Relaxed structures from a DFT study of atomic Co adsorbed on Si-terminated CoSi2(111) precovered with 8.1 O per nm²

They can include metastable forms and reference structures, such as a clean host or a free molecule. Learned potentials proposed many of the starting structures, and made any amorphous part.

A slab (Co37O9Si72, net moment 1.4 μB), relaxed in rev-vdW-DF2 with the first 54 atoms held:
118
Lattice="11.3475 0 0 -5.6737 9.8272 0 0 0 25" pbc="T T F"
Si 0 2.184 6
Si 3.783 2.184 6
Si 7.565 2.184 6
Si -1.891 5.46 6
Si 1.891 5.46 6
Si 5.674 5.46 6
Si -3.782 8.735 6
Si 0 8.735 6
Si 3.783 8.735 6
Co 1.891 1.092 6.772
Co 5.674 1.092 6.772
Co 9.456 1.092 6.772
Co 0 4.368 6.772
Co 3.783 4.368 6.772
Co 7.565 4.368 6.772
Co -1.891 7.643 6.772
Co 1.891 7.643 6.772
Co 5.674 7.643 6.772
Si 0 0 7.544
Si 3.783 0 7.544
Si 7.565 0 7.544
Si -1.891 3.276 7.544
Si 1.891 3.276 7.544
Si 5.674 3.276 7.544
Si -3.783 6.552 7.544
Si 0 6.552 7.544
Si 3.783 6.552 7.544
Si 1.891 1.092 9.088
Si 5.674 1.092 9.088
Si 9.456 1.092 9.088
Si 0 4.368 9.088
Si 3.783 4.368 9.088
Si 7.565 4.368 9.088
Si -1.891 7.643 9.088
Si 1.891 7.643 9.088
Si 5.674 7.643 9.088
Co 0 0 9.861
Co 3.783 0 9.861
Co 7.565 0 9.861
Co -1.891 3.276 9.861
Co 1.891 3.276 9.861
Co 5.674 3.276 9.861
Co -3.783 6.552 9.861
Co 0 6.552 9.861
Co 3.783 6.552 9.861
Si 0 2.184 10.633
Si 3.783 2.184 10.633
Si 7.565 2.184 10.633
Si -1.891 5.46 10.633
Si 1.891 5.46 10.633
Si 5.674 5.46 10.633
Si -3.782 8.735 10.633
Si 0 8.735 10.633
Si 3.783 8.735 10.633
Si 3.809 0.006 12.171
Si 7.586 0.006 12.17
Si 9.459 3.232 12.184
Si 1.902 3.259 12.192
Si 5.669 3.253 12.198
Si 0.026 6.53 12.174
Si 3.801 6.534 12.186
Si 7.574 6.51 12.175
Si -5.642 9.811 12.172
Co -1.881 5.403 12.918
Co -3.739 8.7 12.919
Co 0.026 8.732 12.935
Co 3.806 8.736 12.935
Co 0.005 2.155 12.95
Co 3.767 2.172 12.992
Co 7.564 2.17 12.987
Co 1.913 5.439 12.967
Co 5.671 5.433 12.966
Si 1.878 1.043 13.741
Si 9.448 1.091 13.738
Si 0.026 4.331 13.727
Si -1.845 7.616 13.676
Si 1.907 7.641 13.686
Si 5.704 7.634 13.691
Si 5.661 1.083 13.754
Si 7.55 4.348 13.795
Si 3.796 4.352 13.824
Si -0.037 2.167 15.238
Si -1.905 5.392 15.16
Si -3.681 8.622 15.185
Si 0.098 8.73 15.236
Si 3.823 8.778 15.193
Si 3.672 2.112 15.291
Si 7.554 2.168 15.318
Si 1.903 5.512 15.264
Si 5.679 5.495 15.289
Co -1.783 7.571 15.925
Co 1.758 1.032 16.028
Co 5.555 1.138 16.015
Co 9.469 1.106 16.043
Co 2.001 7.722 15.972
Co 5.682 7.769 15.965
Co 0.026 4.409 16.067
Co 7.598 4.452 16.143
Co 3.812 4.388 16.159
Si -1.859 3.29 16.682
Si 3.857 6.602 16.695
Si 1.783 3.222 16.817
Si 5.657 3.234 16.866
Si -1.719 9.574 16.995
Si -3.346 6.387 17.165
Si -0.31 6.124 17.412
Co 3.847 8.771 17.542
Si -4.617 8.969 17.712
O 2.931 3.72 17.831
O 2.504 0.032 17.895
O 6.704 3.869 17.898
O -1.84 6.606 17.948
Si 0.997 8.694 17.857
O 7.036 7.365 18.113
O -0.404 9.601 18.09
O 0.662 7.113 18.317
O 5.391 9.55 18.372
O 2.327 9.313 18.509

A slab (Co37O9Si72, net moment 0.6 μB), relaxed in rev-vdW-DF2 with the first 54 atoms held:
118
Lattice="11.3475 0 0 -5.6737 9.8272 0 0 0 25" pbc="T T F"
Si 0 2.184 6
Si 3.783 2.184 6
Si 7.565 2.184 6
Si -1.891 5.46 6
Si 1.891 5.46 6
Si 5.674 5.46 6
Si -3.782 8.735 6
Si 0 8.735 6
Si 3.783 8.735 6
Co 1.891 1.092 6.772
Co 5.674 1.092 6.772
Co 9.456 1.092 6.772
Co 0 4.368 6.772
Co 3.783 4.368 6.772
Co 7.565 4.368 6.772
Co -1.891 7.643 6.772
Co 1.891 7.643 6.772
Co 5.674 7.643 6.772
Si 0 0 7.544
Si 3.783 0 7.544
Si 7.565 0 7.544
Si -1.891 3.276 7.544
Si 1.891 3.276 7.544
Si 5.674 3.276 7.544
Si -3.783 6.552 7.544
Si 0 6.552 7.544
Si 3.783 6.552 7.544
Si 1.891 1.092 9.088
Si 5.674 1.092 9.088
Si 9.456 1.092 9.088
Si 0 4.368 9.088
Si 3.783 4.368 9.088
Si 7.565 4.368 9.088
Si -1.891 7.643 9.088
Si 1.891 7.643 9.088
Si 5.674 7.643 9.088
Co 0 0 9.861
Co 3.783 0 9.861
Co 7.565 0 9.861
Co -1.891 3.276 9.861
Co 1.891 3.276 9.861
Co 5.674 3.276 9.861
Co -3.783 6.552 9.861
Co 0 6.552 9.861
Co 3.783 6.552 9.861
Si 0 2.184 10.633
Si 3.783 2.184 10.633
Si 7.565 2.184 10.633
Si -1.891 5.46 10.633
Si 1.891 5.46 10.633
Si 5.674 5.46 10.633
Si -3.782 8.735 10.633
Si 0 8.735 10.633
Si 3.783 8.735 10.633
Si 0.045 0.001 12.17
Si 3.813 0.014 12.154
Si 7.588 0.038 12.166
Si 9.466 3.231 12.198
Si 1.864 3.259 12.181
Si 5.707 3.304 12.182
Si -3.707 6.505 12.193
Si 0.003 6.525 12.179
Si 3.797 6.546 12.193
Co 3.791 2.209 12.889
Co -3.712 8.703 12.898
Co 0.027 8.748 12.899
Co 3.815 8.778 12.912
Co -0.008 2.143 13.039
Co 7.545 2.195 13.031
Co -1.846 5.381 13.013
Co 1.859 5.423 12.976
Co 5.73 5.492 12.962
Si 1.921 7.654 13.625
Si 1.923 1.056 13.671
Si 5.63 1.089 13.739
Si 3.81 4.388 13.661
Si -1.834 7.604 13.696
Si 5.705 7.69 13.71
Si 9.399 1.111 13.831
Si 0.019 4.289 13.89
Si 7.575 4.363 13.86
Si 3.703 2.196 15.127
Si 0.064 8.741 15.141
Si -3.634 8.722 15.153
Si 3.803 8.789 15.19
Si -0.104 2.011 15.326
Si 7.403 2.163 15.342
Si -1.86 5.348 15.324
Si 1.83 5.378 15.285
Si 5.76 5.585 15.258
Co 1.937 7.596 15.845
Co 3.833 4.48 15.893
Co 1.927 0.995 15.975
Co 5.412 1.093 16.042
Co -1.755 7.567 16.013
Co 5.697 7.827 16.01
Co 9.253 1.076 16.196
Co 7.532 4.458 16.244
Co 0.102 4.317 16.335
Si 3.863 6.635 16.452
Si -3.663 6.731 16.822
Si 2.185 3.144 16.913
Si 9.34 3.253 16.864
Si 0.052 6.578 16.87
Si 5.194 3.081 17.159
Si 1.371 9.173 17.405
Si -1.567 9.29 17.368
Co 0.337 2.106 17.552
O 8.313 0.261 17.704
O 3.625 3.468 17.823
O 6.42 3.873 17.81
O 6.756 7.848 17.811
O 1.158 7.507 17.862
Si -4.256 9.545 17.864
O 5.595 0.002 17.991
O -0.853 3.598 18.001
O -2.705 9.603 18.523
O 0.281 0.571 18.616

A slab (Co37O9Si72), relaxed in rev-vdW-DF2 with the first 54 atoms held:
118
Lattice="11.3475 0 0 -5.6737 9.8272 0 0 0 25" pbc="T T F"
Si 0 2.184 6
Si 3.783 2.184 6
Si 7.565 2.184 6
Si -1.891 5.46 6
Si 1.891 5.46 6
Si 5.674 5.46 6
Si -3.782 8.735 6
Si 0 8.735 6
Si 3.783 8.735 6
Co 1.891 1.092 6.772
Co 5.674 1.092 6.772
Co 9.456 1.092 6.772
Co 0 4.368 6.772
Co 3.783 4.368 6.772
Co 7.565 4.368 6.772
Co -1.891 7.643 6.772
Co 1.891 7.643 6.772
Co 5.674 7.643 6.772
Si 0 0 7.544
Si 3.783 0 7.544
Si 7.565 0 7.544
Si -1.891 3.276 7.544
Si 1.891 3.276 7.544
Si 5.674 3.276 7.544
Si -3.783 6.552 7.544
Si 0 6.552 7.544
Si 3.783 6.552 7.544
Si 1.891 1.092 9.088
Si 5.674 1.092 9.088
Si 9.456 1.092 9.088
Si 0 4.368 9.088
Si 3.783 4.368 9.088
Si 7.565 4.368 9.088
Si -1.891 7.643 9.088
Si 1.891 7.643 9.088
Si 5.674 7.643 9.088
Co 0 0 9.861
Co 3.783 0 9.861
Co 7.565 0 9.861
Co -1.891 3.276 9.861
Co 1.891 3.276 9.861
Co 5.674 3.276 9.861
Co -3.783 6.552 9.861
Co 0 6.552 9.861
Co 3.783 6.552 9.861
Si 0 2.184 10.633
Si 3.783 2.184 10.633
Si 7.565 2.184 10.633
Si -1.891 5.46 10.633
Si 1.891 5.46 10.633
Si 5.674 5.46 10.633
Si -3.782 8.735 10.633
Si 0 8.735 10.633
Si 3.783 8.735 10.633
Si 7.603 0.028 12.182
Si 1.824 3.227 12.182
Si 5.693 3.291 12.167
Si 9.45 3.266 12.175
Si -3.717 6.543 12.183
Si 0.019 6.528 12.178
Si 3.839 6.539 12.187
Si -5.65 9.812 12.161
Si -1.863 9.795 12.158
Co 3.751 2.158 12.88
Co 1.908 5.427 12.919
Co -3.754 8.728 12.944
Co 0.038 8.726 12.931
Co 3.824 8.729 12.949
Co 7.557 2.231 12.99
Co -1.855 5.427 12.984
Co 5.767 5.474 13.007
Co -0.111 2.115 13.055
Si 3.811 4.357 13.586
Si 1.868 1.103 13.743
Si 5.66 1.084 13.662
Si 1.896 7.608 13.69
Si 0.041 4.347 13.787
Si -1.825 7.618 13.753
Si 5.706 7.656 13.771
Si 9.315 1.047 13.909
Si 7.623 4.364 13.868
Si 3.774 2.151 15.108
Si -3.648 8.739 15.136
Si 2.003 5.452 15.215
Si 3.721 8.647 15.181
Si 0.073 8.805 15.228
Si 0.157 2.202 15.297
Si 7.506 2.231 15.306
Si -1.813 5.437 15.255
Si 5.88 5.585 15.333
Co 3.992 4.417 15.782
Co 5.569 1.155 15.948
Co 1.906 7.585 15.995
Co 2.01 1.158 16.101
Co 0.234 4.391 16.097
Co -1.811 7.662 16.093
Co 5.676 7.868 16.14
Co 8.37 0.39 16.322
Co 7.753 4.379 16.312
Si 3.902 6.548 16.562
Si 2.235 3.321 16.741
Si -3.657 6.582 16.854
Si 10.431 0.895 17.037
Si -0.287 6.402 17.162
Si 5.259 2.987 17.25
Co -3.837 8.785 17.299
Si -1.475 9.695 17.268
Si -1.661 3.679 17.361
O 5.637 9.386 17.514
O 3.663 3.526 17.738
O 2.778 0.532 17.838
O 6.471 3.849 17.831
Si 1.073 8.914 17.847
O -0.594 4.901 17.986
O 0.973 7.214 17.991
O -1.186 2.227 18.065
O 2.426 9.685 18.192
O -0.348 9.432 18.499

A slab (Co37O9Si72, net moment 1.4 μB), relaxed in rev-vdW-DF2 with the first 54 atoms held:
118
Lattice="11.3475 0 0 -5.6737 9.8272 0 0 0 25" pbc="T T F"
Si 0 2.184 6
Si 3.783 2.184 6
Si 7.565 2.184 6
Si -1.891 5.46 6
Si 1.891 5.46 6
Si 5.674 5.46 6
Si -3.782 8.735 6
Si 0 8.735 6
Si 3.783 8.735 6
Co 1.891 1.092 6.772
Co 5.674 1.092 6.772
Co 9.456 1.092 6.772
Co 0 4.368 6.772
Co 3.783 4.368 6.772
Co 7.565 4.368 6.772
Co -1.891 7.643 6.772
Co 1.891 7.643 6.772
Co 5.674 7.643 6.772
Si 0 0 7.544
Si 3.783 0 7.544
Si 7.565 0 7.544
Si -1.891 3.276 7.544
Si 1.891 3.276 7.544
Si 5.674 3.276 7.544
Si -3.783 6.552 7.544
Si 0 6.552 7.544
Si 3.783 6.552 7.544
Si 1.891 1.092 9.088
Si 5.674 1.092 9.088
Si 9.456 1.092 9.088
Si 0 4.368 9.088
Si 3.783 4.368 9.088
Si 7.565 4.368 9.088
Si -1.891 7.643 9.088
Si 1.891 7.643 9.088
Si 5.674 7.643 9.088
Co 0 0 9.861
Co 3.783 0 9.861
Co 7.565 0 9.861
Co -1.891 3.276 9.861
Co 1.891 3.276 9.861
Co 5.674 3.276 9.861
Co -3.783 6.552 9.861
Co 0 6.552 9.861
Co 3.783 6.552 9.861
Si 0 2.184 10.633
Si 3.783 2.184 10.633
Si 7.565 2.184 10.633
Si -1.891 5.46 10.633
Si 1.891 5.46 10.633
Si 5.674 5.46 10.633
Si -3.782 8.735 10.633
Si 0 8.735 10.633
Si 3.783 8.735 10.633
Si 0.027 0.005 12.173
Si 7.589 0.013 12.168
Si -1.871 3.243 12.18
Si 1.913 3.258 12.207
Si 5.67 3.253 12.193
Si 0.028 6.524 12.174
Si 3.806 6.54 12.184
Si 7.58 6.521 12.172
Si -1.87 9.821 12.171
Co -1.873 5.411 12.93
Co -3.761 8.717 12.917
Co 0.027 8.723 12.92
Co 3.805 8.743 12.932
Co 3.784 2.147 12.988
Co 0.011 2.169 12.979
Co 7.57 2.19 12.975
Co 5.685 5.431 12.964
Co 1.917 5.45 12.965
Si 5.682 1.071 13.737
Si 9.449 1.102 13.736
Si 3.794 4.34 13.744
Si -1.875 7.622 13.663
Si 1.91 7.645 13.715
Si 5.695 7.632 13.672
Si 1.88 1.057 13.77
Si 0.034 4.346 13.787
Si 7.566 4.361 13.803
Si -1.886 5.385 15.172
Si -3.745 8.63 15.197
Si 0.043 8.678 15.18
Si 3.798 8.774 15.186
Si 3.754 2.082 15.295
Si -0.044 2.156 15.296
Si 7.525 2.207 15.279
Si 1.89 5.514 15.284
Si 5.716 5.527 15.279
Co -1.825 7.604 15.904
Co 5.683 1.069 16.014
Co 9.388 1.119 16.023
Co 3.807 4.342 16.035
Co 1.986 7.735 16.012
Co 5.64 7.76 15.951
Co 1.828 1.05 16.067
Co 0.074 4.439 16.133
Co 7.626 4.461 16.169
Si 1.938 3.256 16.631
Si 3.851 6.542 16.71
Si 5.643 3.25 16.802
Si 9.417 3.228 16.87
Si -1.842 9.599 16.92
Si -0.222 6.427 17.083
Si -3.252 6.324 17.3
Co 3.869 8.777 17.518
Si 0.987 9.08 17.675
Si -4.628 8.802 17.77
O -0.805 3.822 17.855
O 6.69 3.836 17.876
O -1.703 6.686 17.898
O -3.245 9.805 17.907
O 0.809 7.412 17.97
O -0.499 9.822 17.998
O -4.187 7.276 18.286
O 2.343 9.63 18.32
O 5.39 9.383 18.454

A slab (Co37O9Si72), relaxed in rev-vdW-DF2 with the first 54 atoms held:
118
Lattice="11.3475 0 0 -5.6737 9.8272 0 0 0 25" pbc="T T F"
Si 0 2.184 6
Si 3.783 2.184 6
Si 7.565 2.184 6
Si -1.891 5.46 6
Si 1.891 5.46 6
Si 5.674 5.46 6
Si -3.782 8.735 6
Si 0 8.735 6
Si 3.783 8.735 6
Co 1.891 1.092 6.772
Co 5.674 1.092 6.772
Co 9.456 1.092 6.772
Co 0 4.368 6.772
Co 3.783 4.368 6.772
Co 7.565 4.368 6.772
Co -1.891 7.643 6.772
Co 1.891 7.643 6.772
Co 5.674 7.643 6.772
Si 0 0 7.544
Si 3.783 0 7.544
Si 7.565 0 7.544
Si -1.891 3.276 7.544
Si 1.891 3.276 7.544
Si 5.674 3.276 7.544
Si -3.783 6.552 7.544
Si 0 6.552 7.544
Si 3.783 6.552 7.544
Si 1.891 1.092 9.088
Si 5.674 1.092 9.088
Si 9.456 1.092 9.088
Si 0 4.368 9.088
Si 3.783 4.368 9.088
Si 7.565 4.368 9.088
Si -1.891 7.643 9.088
Si 1.891 7.643 9.088
Si 5.674 7.643 9.088
Co 0 0 9.861
Co 3.783 0 9.861
Co 7.565 0 9.861
Co -1.891 3.276 9.861
Co 1.891 3.276 9.861
Co 5.674 3.276 9.861
Co -3.783 6.552 9.861
Co 0 6.552 9.861
Co 3.783 6.552 9.861
Si 0 2.184 10.633
Si 3.783 2.184 10.633
Si 7.565 2.184 10.633
Si -1.891 5.46 10.633
Si 1.891 5.46 10.633
Si 5.674 5.46 10.633
Si -3.782 8.735 10.633
Si 0 8.735 10.633
Si 3.783 8.735 10.633
Si 7.531 0.03 12.144
Si 0.014 0.05 12.159
Si -1.865 3.276 12.184
Si 1.942 3.281 12.202
Si 5.739 3.259 12.177
Si -0.037 6.486 12.177
Si 3.812 6.514 12.16
Si 7.555 6.543 12.162
Si -1.878 9.799 12.175
Co 3.876 2.157 12.944
Co -3.819 8.728 12.891
Co 3.792 8.82 12.878
Co 0.025 2.216 13.004
Co 7.618 2.168 12.973
Co 5.709 5.428 12.963
Co -1.951 5.451 12.999
Co -0.022 8.667 13.014
Co 1.889 5.454 13.076
Si 1.973 7.7 13.417
Si 5.594 7.638 13.649
Si 1.93 1.099 13.66
Si 5.752 1.038 13.793
Si 9.524 1.099 13.83
Si 3.834 4.32 13.781
Si -0.027 4.357 13.819
Si -1.977 7.707 13.779
Si 7.522 4.293 13.872
Si -4.062 8.76 15.128
Si 7.684 2.044 15.24
Si 3.966 2.067 15.206
Si -1.847 5.575 15.16
Si 3.558 8.677 15.151
Si 0.068 2.157 15.341
Si 5.708 5.436 15.265
Si -0.211 8.788 15.314
Si 1.967 5.039 15.356
Co 1.465 7.199 15.474
Co 5.41 7.539 15.896
Co 2.038 0.993 15.957
Co 5.948 1.012 16.145
Co 3.974 4.286 16.113
Co 9.582 1.098 16.226
Co -0.114 4.447 16.173
Co -2.164 8.079 16.188
Co 6.822 3.775 16.414
Si 3.428 6.658 16.633
Si 9.121 3.366 16.849
Si -4.011 6.982 17.007
Si 2.158 2.931 17.143
Si -0.429 6.844 17.086
Co -2.341 5.581 17.209
O 7.394 0.105 17.34
Si 1.668 8.324 17.52
Si 3.363 0.072 17.61
Si 5.122 2.63 17.621
O 0.961 3.832 17.724
O 6.197 8.055 17.74
Si -4.915 9.782 17.657
O 10.656 0.628 17.775
O 3.624 3.372 17.973
O 4.693 1.009 18.085
O 3.006 7.468 18.052
O 0.367 7.656 18.328
O 2.092 0.06 18.728

A slab (Co36O9Si72), relaxed in rev-vdW-DF2 with the first 54 atoms held:
117
Lattice="11.3475 0 0 -5.6737 9.8272 0 0 0 25" pbc="T T F"
Si 0 2.184 6
Si 3.783 2.184 6
Si 7.565 2.184 6
Si -1.891 5.46 6
Si 1.891 5.46 6
Si 5.674 5.46 6
Si -3.782 8.735 6
Si 0 8.735 6
Si 3.783 8.735 6
Co 1.891 1.092 6.772
Co 5.674 1.092 6.772
Co 9.456 1.092 6.772
Co 0 4.368 6.772
Co 3.783 4.368 6.772
Co 7.565 4.368 6.772
Co -1.891 7.643 6.772
Co 1.891 7.643 6.772
Co 5.674 7.643 6.772
Si 0 0 7.544
Si 3.783 0 7.544
Si 7.565 0 7.544
Si -1.891 3.276 7.544
Si 1.891 3.276 7.544
Si 5.674 3.276 7.544
Si -3.783 6.552 7.544
Si 0 6.552 7.544
Si 3.783 6.552 7.544
Si 1.891 1.092 9.088
Si 5.674 1.092 9.088
Si 9.456 1.092 9.088
Si 0 4.368 9.088
Si 3.783 4.368 9.088
Si 7.565 4.368 9.088
Si -1.891 7.643 9.088
Si 1.891 7.643 9.088
Si 5.674 7.643 9.088
Co 0 0 9.861
Co 3.783 0 9.861
Co 7.565 0 9.861
Co -1.891 3.276 9.861
Co 1.891 3.276 9.861
Co 5.674 3.276 9.861
Co -3.783 6.552 9.861
Co 0 6.552 9.861
Co 3.783 6.552 9.861
Si 0 2.184 10.633
Si 3.783 2.184 10.633
Si 7.565 2.184 10.633
Si -1.891 5.46 10.633
Si 1.891 5.46 10.633
Si 5.674 5.46 10.633
Si -3.782 8.735 10.633
Si 0 8.735 10.633
Si 3.783 8.735 10.633
Si 7.529 0.051 12.139
Si 0.026 0.048 12.155
Si -1.856 3.26 12.193
Si 1.93 3.292 12.198
Si 5.738 3.284 12.184
Si -0.054 6.47 12.186
Si 3.823 6.505 12.165
Si 7.564 6.527 12.177
Si -1.863 9.809 12.162
Co 3.876 2.169 12.924
Co -3.777 8.733 12.878
Co 3.795 8.819 12.853
Co 7.614 2.188 12.966
Co -1.948 5.417 13.017
Co 5.709 5.445 13.014
Co -0.023 8.67 12.985
Co 0.031 2.205 13.06
Co 1.875 5.449 13.096
Si 1.964 7.696 13.34
Si 1.962 1.084 13.621
Si 5.634 7.677 13.612
Si -1.96 7.649 13.741
Si 5.734 1.034 13.766
Si 9.5 1.08 13.809
Si 3.828 4.32 13.78
Si 7.502 4.302 13.932
Si -0.06 4.367 13.869
Si 3.483 8.649 15.116
Si -3.926 8.815 15.132
Si 3.919 2.045 15.184
Si 7.636 1.979 15.215
Si -1.948 5.545 15.276
Si -0.235 8.741 15.28
Si -0.099 2.167 15.396
Si 1.918 5.045 15.376
Si 5.658 5.515 15.36
Co 1.538 7.226 15.414
Co 5.402 7.708 15.819
Co 1.906 1.139 15.884
Co 5.895 0.967 16.11
Co 3.921 4.261 16.094
Co -2.124 7.716 16.097
Co 9.48 0.996 16.22
Co -0.243 4.45 16.26
Co 6.788 3.743 16.37
Si 3.503 6.608 16.585
Si 9.07 3.355 16.765
Si 7.32 6.866 16.921
Si -0.264 6.779 16.951
Si 2.067 2.984 17.183
O 7.475 0.071 17.323
Si -2.325 9.78 17.301
Si 5.04 2.593 17.542
Si 1.742 8.287 17.493
Si -4.962 9.719 17.567
O 6.196 7.989 17.661
O 10.613 0.548 17.768
O 0.912 3.941 17.77
O 4.666 0.909 17.864
O 3.566 3.309 18.001
O 3.072 7.407 18.011
O 0.423 7.597 18.259
O 2.128 0.003 18.491
